Relaxed structures: Fm-3m NaI(100) on Fm-3m SnF3(100)

2 cells of NaI(100) on 1 of SnF3(100), with [010] along [011]; the film is strained by −3.8% and −3.8% in the plane and +1.9% along its normal. The learned potential PET-MAD placed the film on the substrate, for up to three pairs of terminations. DFT then relaxed up to 6 Å on each side of the interface, with the rest of the substrate held and the rest of the film rigid, and the same atoms of each slab alone.

The interface (30 F, 12 I, 12 Na and 10 Sn atoms), relaxed in r2SCAN+rVV10:
64
Lattice="6.1395 0 0 0 6.1395 0 0 0 51.84" pbc="T T F"
F 6.086 0.199 6.767
Sn 3.082 2.627 8.45
F 1.417 4.397 8.387
F 4.707 4.386 8.423
Sn 6.131 5.793 8.596
F 1.4 1.028 9.059
F 4.718 1.019 9.096
F 0.011 5.295 10.518
F 3.069 3.047 10.592
Sn 0 0 12.622
F 1.667 1.667 12.622
F 4.472 1.667 12.622
Sn 3.07 3.07 12.622
F 1.667 4.472 12.622
F 4.472 4.472 12.622
F 3.07 3.07 14.605
F 0 0 14.98
Sn 0 0 16.963
F 1.402 1.402 16.963
F 4.737 1.402 16.963
Sn 3.07 3.07 16.963
F 1.402 4.737 16.963
F 4.737 4.737 16.963
F 0 0 18.946
F 3.07 3.07 19.321
Sn 0 0 21.305
F 1.667 1.667 21.305
F 4.472 1.667 21.305
Sn 3.07 3.07 21.305
F 1.667 4.472 21.305
F 4.472 4.472 21.305
F 3.04 3.039 23.314
F 0.601 0.575 23.511
F 4.861 4.837 24.278
F 4.74 1.406 25.123
F 1.41 4.73 25.155
Sn 6.129 6.12 25.283
Sn 3.501 3.478 25.429
F 1.177 1.186 26.255
F 5.173 5.195 26.735
Na 1.627 1.664 28.52
I 4.723 1.9 28.708
I 1.859 4.76 28.732
Na 4.93 4.971 28.967
I 1.715 1.76 31.962
Na 4.781 1.816 31.987
Na 1.769 4.826 31.992
I 4.834 4.88 32.077
Na 1.738 1.786 35.265
I 4.808 1.786 35.265
I 1.738 4.856 35.265
Na 4.808 4.856 35.265
I 1.738 1.786 38.516
Na 4.808 1.786 38.516
Na 1.738 4.856 38.516
I 4.808 4.856 38.516
I 4.813 1.788 41.715
I 1.743 4.858 41.715
Na 1.744 1.789 41.794
Na 4.814 4.859 41.794
Na 4.818 1.793 44.838
Na 1.748 4.863 44.838
I 1.749 1.792 45.065
I 4.818 4.862 45.065

The strained slab of Fm-3m NaI(100) alone (12 I and 12 Na atoms), relaxed in r2SCAN+rVV10:
24
Lattice="6.1395 0 0 0 6.1395 0 0 0 30.24" pbc="T T F"
I 4.805 1.793 6.947
I 1.74 4.859 6.948
Na 1.736 1.792 7.166
Na 4.809 4.864 7.181
Na 4.803 1.786 10.199
Na 1.734 4.856 10.201
I 1.734 1.787 10.292
I 4.804 4.856 10.297
Na 1.731 1.786 13.494
I 4.801 1.786 13.494
I 1.731 4.856 13.494
Na 4.801 4.856 13.494
I 1.731 1.786 16.745
Na 4.801 1.786 16.745
Na 1.731 4.856 16.745
I 4.801 4.856 16.745
I 4.806 1.789 19.944
I 1.736 4.858 19.944
Na 1.737 1.789 20.023
Na 4.807 4.859 20.023
Na 4.811 1.794 23.067
Na 1.741 4.863 23.067
I 1.741 1.793 23.293
I 4.811 4.863 23.293
